Relaxed structures: Zn3AsBr3

In Zn3AsBr3, every Zn atom was replaced by Mg or Cd. Each began in the structure of Zn3AsBr3, and the atoms and the lattice relaxed within its symmetry.

Zn3AsBr3 (Pm), relaxed in r2SCAN+D3(BJ) (our DFT code):
{"group": "Pm", "cell": {"a": 6.627, "b": 4.079, "c": 6.92, "beta": 90.47}, "sites": [["As", "1a", 0.3636, 0, 0.9589], ["Br", "1a", 0.8699, 0, 0.3225], ["Br", "1b", 0.3879, 0.5, 0.4632], ["Br", "1b", 0.8605, 0.5, 0.8223], ["Zn", "1a", 0.0116, 0, 0.9997], ["Zn", "1a", 0.5071, 0, 0.2698], ["Zn", "1b", 0.4692, 0.5, 0.8267]]}

Zn3AsBr3 (Pm), relaxed in OFR2 (VASP):
{"group": "Pm", "cell": {"a": 6.613, "b": 4.074, "c": 6.899, "beta": 90.78}, "sites": [["As", "1a", 0.3621, 0, 0.957], ["Br", "1a", 0.8708, 0, 0.324], ["Br", "1b", 0.3908, 0.5, 0.4614], ["Br", "1b", 0.8583, 0.5, 0.8252], ["Zn", "1a", 0.0106, 0, 0.0017], ["Zn", "1a", 0.5088, 0, 0.2681], ["Zn", "1b", 0.4685, 0.5, 0.8258]]}

Mg3AsBr3 (Pm), relaxed in PBEsol (our DFT code):
{"group": "Pm", "cell": {"a": 6.836, "b": 4.339, "c": 7.268, "beta": 90.17}, "sites": [["As", "1a", 0.3653, 0, 0.9604], ["Br", "1a", 0.8687, 0, 0.3177], ["Br", "1b", 0.3954, 0.5, 0.4655], ["Br", "1b", 0.8655, 0.5, 0.8218], ["Mg", "1a", 0.0005, 0, 0.9928], ["Mg", "1a", 0.5004, 0, 0.2795], ["Mg", "1b", 0.474, 0.5, 0.8253]]}

Cd3AsBr3 (Pm), relaxed in PBEsol (our DFT code) (doubtful: two programs disagree under PBEsol):
{"group": "Pm", "cell": {"a": 7.156, "b": 4.455, "c": 7.4, "beta": 92.83}, "sites": [["As", "1a", 0.3545, 0, 0.9449], ["Br", "1a", 0.878, 0, 0.336], ["Br", "1b", 0.4093, 0.5, 0.447], ["Br", "1b", 0.8455, 0.5, 0.85], ["Cd", "1a", 0.0101, 0, 0.0127], ["Cd", "1a", 0.5186, 0, 0.2562], ["Cd", "1b", 0.4537, 0.5, 0.8162]]}

Cd3AsBr3 (Pm), relaxed in OFR2 (VASP):
{"group": "Pm", "cell": {"a": 7.053, "b": 4.535, "c": 7.055, "beta": 101.05}, "sites": [["As", "1a", 0.9128, 0, 0.3288], ["Br", "1a", 0.388, 0, 0.9248], ["Br", "1b", 0.4047, 0.5, 0.4222], ["Br", "1b", 0.8958, 0.5, 0.8156], ["Cd", "1a", 0.0421, 0, 0.0173], ["Cd", "1a", 0.2369, 0, 0.5589], ["Cd", "1b", 0.7827, 0.5, 0.4021]]}
